Relaxed structures from a DFT study of one H2 molecule in amorphous GeS2

They can include metastable forms, forms that only their symmetry keeps from distorting, and reference structures, such as a clean host or a free molecule. Many lattices were held, and may come from another functional. Learned potentials proposed many of the starting structures, and made any amorphous part.

A cell of the film with one added H2 (34 Ge, 2 H and 68 S atoms), relaxed in r2SCAN+rVV10:
104
Lattice="13.7177 0.3392 -0.3942 0.3244 13.7285 0.0822 -0.3886 0.0841 14.7193" pbc="T T T"
S 12.757 10.091 0.046
S 13.079 2.526 0.136
S 10.04 8.085 0.101
S 2.189 10.725 0.216
Ge 4.954 7.481 0.375
S 2.896 6.572 0.593
S 6.865 6.396 0.712
S 10.322 4.476 0.881
Ge 8.649 13.22 0.925
Ge 8.631 3.077 1.194
S 13.022 6.648 1.261
Ge 11.884 8.58 1.346
S 9.369 11.212 1.337
S 2.511 0.388 1.428
S 9.92 1.063 1.4
S 4.473 3.463 1.394
S 6.463 0.472 1.601
S 5.17 9.229 1.74
S 13.236 13.004 2.135
Ge 0.433 1.029 2.302
Ge 3.378 5.197 2.251
S 11.173 3.925 2.655
S 7.616 3.687 3.07
S 1.617 4.352 3.341
S 9.293 6.841 3.326
Ge 11.594 13.8 3.279
S 11.792 9.309 3.453
S 4.865 6.141 3.637
Ge 0.379 6.185 3.607
Ge 6.384 0.326 3.814
Ge 9.437 4.707 3.89
S 4.586 1.583 4.137
S 1.57 8.016 4.098
S 6.173 11.921 4.149
S 10.446 12.141 4.206
Ge 11.05 7.505 4.53
S 11.84 1.704 4.608
S 12.731 6.083 4.939
Ge 3.549 7.408 4.954
H 3.302 12.958 4.969
S 8.036 1.12 5.093
S 3.995 9.655 5.166
H 2.977 12.583 5.529
Ge 9.401 13.041 5.955
S 9.66 4.392 6.082
S 6.811 6.866 6.204
Ge 4.602 1.777 6.346
S 0.131 12.023 6.271
Ge 12.335 0.412 6.371
Ge 6.184 11.872 6.358
S 10.194 8.079 6.507
S 2.439 2.205 6.626
S 6.075 3.435 6.832
S 3.312 6.274 6.867
Ge 8.85 6.328 6.917
S 4.813 10.167 6.989
S 8.28 11.422 7.007
Ge 5.377 5.514 7.298
S 10.789 13.658 7.554
S 5.813 13.777 7.561
S 13.284 1.697 7.92
Ge 0.907 11.541 8.308
Ge 1.782 1.051 8.42
S 1.457 9.389 8.406
S 2.761 12.681 8.743
S 13.384 4.998 8.97
S 10.349 3.139 9.106
S 9.058 6.308 9.132
S 5.372 5.934 9.494
S 12.009 8.424 9.507
S 13.111 11.942 9.573
S 2.646 2.306 10.021
Ge 0.011 9.476 10.119
Ge 7.374 5.245 10.188
S 7.121 3.026 10.4
Ge 12.026 3.891 10.354
Ge 13.023 6.658 10.411
S 9.414 13.723 10.474
Ge 9.176 2.204 10.733
S 12.954 2.036 11.162
S 1.322 7.001 11.535
S 11.665 5.557 11.811
Ge 2.281 1.631 12.139
S 0.924 8.948 12.082
S 7.89 6.209 12.157
S 9.586 10.678 12.246
Ge 9.788 12.89 12.506
S 1.64 13.392 12.566
S 4.517 5.18 12.688
S 9.883 2.809 12.751
S 4.316 1.633 13.086
Ge 11.814 1.716 13.082
Ge 11.274 9.016 13.055
S 1.506 3.456 13.206
S 4.359 8.658 13.172
S 11.773 13.237 13.4
S 7.898 13.583 13.483
Ge 6.514 5.224 13.603
Ge 3.591 3.56 13.935
S 6.943 3.08 14.122
S 4.742 12.267 14.11
Ge 8.143 10.045 14.238
Ge 2.593 12.861 14.532
Ge 3.941 10.302 14.636

A cell of the film with one added H2 (34 Ge, 2 H and 68 S atoms), relaxed in r2SCAN+rVV10:
104
Lattice="13.7177 0.3392 -0.3942 0.3244 13.7285 0.0822 -0.3886 0.0841 14.7193" pbc="T T T"
S 13.061 2.545 0.142
S 10.06 8.08 0.096
S 12.773 10.093 0.072
S 2.186 10.751 0.233
Ge 4.948 7.491 0.387
S 2.894 6.576 0.616
S 6.863 6.407 0.719
S 10.312 4.482 0.891
Ge 8.657 13.209 0.929
Ge 8.628 3.077 1.204
S 13.037 6.648 1.281
S 9.392 11.205 1.336
S 2.517 0.425 1.407
S 9.917 1.064 1.405
S 4.479 3.477 1.429
Ge 11.891 8.576 1.359
S 6.458 0.426 1.613
S 5.161 9.242 1.749
S 13.254 13.029 2.126
Ge 0.443 1.058 2.295
Ge 3.389 5.216 2.282
S 11.167 3.928 2.663
S 7.609 3.68 3.081
S 9.286 6.837 3.337
Ge 11.614 13.815 3.277
S 1.634 4.367 3.378
S 11.784 9.301 3.467
Ge 0.385 6.192 3.632
S 4.871 6.187 3.659
Ge 6.379 0.276 3.824
Ge 9.429 4.703 3.901
S 1.566 8.028 4.124
S 4.562 1.503 4.157
S 6.154 11.878 4.201
S 10.478 12.147 4.202
Ge 11.043 7.497 4.541
S 11.855 1.719 4.609
S 12.729 6.081 4.954
Ge 3.539 7.422 4.998
S 8.033 1.098 5.087
S 3.909 9.677 5.332
Ge 9.43 13.041 5.951
S 9.66 4.387 6.093
S 6.807 6.858 6.221
S 0.216 12.071 6.254
Ge 12.373 0.426 6.366
Ge 4.63 1.753 6.357
Ge 6.222 11.854 6.409
S 10.187 8.072 6.518
S 2.473 2.204 6.65
S 6.096 3.432 6.787
S 3.302 6.232 6.878
Ge 8.847 6.321 6.932
S 8.331 11.421 7.022
S 4.896 10.124 7.082
Ge 5.375 5.49 7.302
S 10.826 13.658 7.543
S 5.842 13.77 7.595
S 13.309 1.709 7.927
Ge 0.944 11.555 8.303
Ge 1.806 1.055 8.442
S 1.459 9.395 8.415
S 2.794 12.687 8.77
S 13.382 5.034 8.997
S 10.358 3.14 9.107
S 9.051 6.305 9.146
S 5.361 5.897 9.5
S 11.992 8.455 9.51
S 13.121 11.974 9.545
H 6.586 11.364 9.924
S 2.651 2.325 10.041
H 5.908 11.066 10.016
Ge -0.003 9.505 10.114
Ge 7.371 5.229 10.195
S 7.125 3.01 10.394
Ge 12.019 3.913 10.364
Ge 12.992 6.691 10.434
S 9.428 13.714 10.471
Ge 9.182 2.197 10.729
S 12.96 2.064 11.171
S 1.273 7.044 11.606
S 11.628 5.576 11.816
S 0.88 9.006 12.098
Ge 2.281 1.65 12.157
S 7.882 6.196 12.164
S 9.618 10.675 12.246
Ge 9.805 12.888 12.506
S 1.637 13.408 12.564
S 4.508 5.181 12.709
S 9.876 2.804 12.75
S 4.311 1.643 13.113
Ge 11.816 1.727 13.084
Ge 11.313 9.025 13.066
S 1.503 3.467 13.233
S 4.336 8.664 13.184
S 11.792 13.242 13.391
S 7.91 13.573 13.484
Ge 6.506 5.223 13.616
Ge 3.586 3.567 13.97
S 6.936 3.076 14.137
S 4.738 12.271 14.096
Ge 8.166 10.041 14.235
Ge 2.596 12.879 14.527
Ge 3.934 10.313 14.645

A cell of the film with one added H2 (34 Ge, 2 H and 68 S atoms), relaxed in r2SCAN+rVV10:
104
Lattice="13.7177 0.3392 -0.3942 0.3244 13.7285 0.0822 -0.3886 0.0841 14.7193" pbc="T T T"
S 10.075 8.067 0.134
S 12.792 10.077 0.091
S 13.079 2.54 0.177
S 2.195 10.751 0.211
Ge 4.966 7.492 0.415
S 2.913 6.575 0.643
S 6.879 6.405 0.753
S 10.31 4.467 0.911
Ge 8.679 13.2 0.962
Ge 8.63 3.061 1.235
S 13.073 6.634 1.287
S 2.536 0.408 1.437
S 9.933 1.054 1.443
Ge 11.919 8.557 1.379
S 9.412 11.197 1.375
S 4.508 3.475 1.453
S 6.476 0.422 1.635
S 5.164 9.25 1.77
S 13.276 13.016 2.155
Ge 0.463 1.046 2.325
Ge 3.409 5.209 2.304
S 11.171 3.918 2.68
S 7.616 3.667 3.113
Ge 11.637 13.8 3.31
S 1.66 4.344 3.394
S 9.28 6.823 3.368
S 11.816 9.271 3.491
Ge 0.399 6.159 3.65
S 4.889 6.182 3.682
Ge 6.399 0.276 3.846
Ge 9.438 4.688 3.93
S 4.589 1.513 4.187
S 1.558 7.991 4.215
S 6.166 11.879 4.213
S 10.521 12.125 4.246
S 11.877 1.71 4.636
Ge 11.055 7.467 4.55
S 12.703 5.999 4.923
Ge 3.56 7.4 5.035
S 8.068 1.083 5.1
S 3.936 9.658 5.34
Ge 9.455 13.026 5.982
S 9.685 4.367 6.12
S 6.855 6.845 6.247
S 0.252 12.085 6.333
Ge 12.391 0.436 6.408
Ge 4.657 1.756 6.388
Ge 6.239 11.848 6.418
S 10.25 8.04 6.549
S 2.504 2.234 6.676
S 6.143 3.412 6.841
S 3.359 6.204 6.914
Ge 8.89 6.304 6.969
S 8.343 11.402 7.036
S 4.897 10.135 7.097
Ge 5.433 5.479 7.335
H 0.165 6.822 7.554
S 10.842 13.656 7.58
S 5.879 13.765 7.608
H 0.842 6.881 7.863
S 13.319 1.745 7.951
Ge 0.986 11.613 8.393
Ge 1.82 1.118 8.482
S 1.564 9.474 8.498
S 2.824 12.764 8.848
S 13.346 5.001 8.98
S 10.356 3.124 9.146
S 9.089 6.297 9.184
S 5.404 5.906 9.529
S 12.049 8.476 9.527
S 13.161 11.98 9.633
S 2.634 2.403 10.083
Ge 7.404 5.225 10.236
Ge 0.065 9.512 10.165
S 7.134 3.009 10.443
Ge 12.019 3.906 10.397
Ge 13.025 6.676 10.411
S 9.438 13.703 10.508
Ge 9.187 2.183 10.77
S 12.969 2.065 11.21
S 1.333 6.994 11.539
S 11.667 5.593 11.831
S 0.945 8.929 12.131
Ge 2.289 1.676 12.186
S 7.916 6.191 12.205
S 9.626 10.668 12.283
Ge 9.818 12.88 12.543
S 1.657 13.427 12.58
S 4.532 5.185 12.736
S 9.886 2.804 12.786
S 4.324 1.65 13.129
Ge 11.824 1.725 13.12
Ge 11.312 9.006 13.092
S 4.373 8.659 13.206
S 1.518 3.48 13.288
S 11.802 13.241 13.433
S 7.926 13.566 13.52
Ge 6.527 5.222 13.649
Ge 3.61 3.572 13.997
S 4.756 12.271 14.114
S 6.942 3.07 14.165
Ge 8.185 10.034 14.272
Ge 2.615 12.882 14.539
Ge 3.947 10.312 14.655

A cell of the film with one added H2 (34 Ge, 2 H and 68 S atoms), relaxed in r2SCAN+rVV10:
104
Lattice="13.7177 0.3392 -0.3942 0.3244 13.7285 0.0822 -0.3886 0.0841 14.7193" pbc="T T T"
Ge 4.302 10.231 -0.055
S 10.074 8.069 0.057
S 12.814 10.071 0.093
S 13.039 2.564 0.156
S 2.189 10.788 0.327
Ge 4.92 7.481 0.366
S 2.877 6.558 0.624
S 6.852 6.414 0.657
S 10.277 4.483 0.858
Ge 8.66 13.197 0.893
Ge 8.594 3.077 1.17
S 13.03 6.618 1.265
Ge 11.883 8.549 1.339
S 9.402 11.199 1.31
S 2.525 0.483 1.366
S 9.901 1.067 1.378
S 4.493 3.471 1.408
S 6.45 0.412 1.564
S 5.177 9.221 1.736
S 13.275 13.048 2.106
Ge 0.457 1.08 2.29
Ge 3.395 5.196 2.277
S 11.137 3.922 2.625
S 7.579 3.678 3.05
Ge 11.621 13.834 3.239
S 9.27 6.827 3.314
S 1.645 4.349 3.381
S 11.772 9.281 3.445
Ge 0.382 6.17 3.612
S 4.891 6.187 3.619
Ge 6.364 0.254 3.772
Ge 9.405 4.691 3.872
S 4.536 1.458 4.126
S 1.566 8.009 4.089
S 6.159 11.849 4.15
S 10.509 12.153 4.171
Ge 11.033 7.478 4.516
S 11.857 1.749 4.564
S 12.722 6.063 4.932
S 8.018 1.083 5.029
Ge 3.545 7.405 4.955
S 3.877 9.658 5.343
Ge 9.434 13.043 5.904
S 9.65 4.367 6.061
S 6.803 6.831 6.189
S 0.204 12.118 6.224
Ge 12.363 0.477 6.338
Ge 4.631 1.717 6.324
Ge 6.238 11.828 6.355
S 10.178 8.054 6.492
S 2.481 2.194 6.634
S 6.109 3.392 6.726
S 3.3 6.156 6.793
Ge 8.842 6.3 6.904
S 8.349 11.407 6.968
S 4.924 10.1 7.054
Ge 5.378 5.443 7.248
S 10.801 13.72 7.496
S 5.841 13.73 7.556
S 13.299 1.75 7.909
Ge 0.895 11.578 8.278
Ge 1.79 1.062 8.427
S 1.398 9.415 8.404
S 2.749 12.686 8.778
S 10.409 3.154 9.098
S 9.044 6.286 9.115
S 13.479 5.131 9.245
H 2.405 6.659 9.339
S 5.356 5.827 9.45
S 11.938 8.42 9.493
S 13.032 11.986 9.48
Ge 13.616 9.857 9.677
S 2.636 2.326 10.031
Ge 7.37 5.189 10.149
H 2.401 6.737 10.082
S 7.156 2.967 10.337
Ge 12.016 3.936 10.424
S 9.492 13.697 10.442
Ge 9.218 2.178 10.695
Ge 12.856 6.756 10.659
S 12.946 2.068 11.198
S 11.457 5.536 11.89
Ge 2.258 1.642 12.142
S 7.84 6.182 12.113
S 0.599 9.28 12.175
S 9.671 10.67 12.231
S 0.843 7.239 12.293
Ge 9.828 12.883 12.49
S 1.624 13.395 12.557
S 9.848 2.765 12.744
S 4.464 5.173 12.678
Ge 11.4 9.052 13.041
S 4.294 1.639 13.086
Ge 11.804 1.722 13.106
S 1.479 3.449 13.242
S 4.241 8.671 13.179
S 11.799 13.238 13.412
S 7.916 13.551 13.446
Ge 6.47 5.213 13.568
Ge 3.569 3.557 13.957
S 6.908 3.068 14.098
S 4.726 12.258 14.071
Ge 8.198 10.032 14.196
Ge 2.596 12.891 14.523
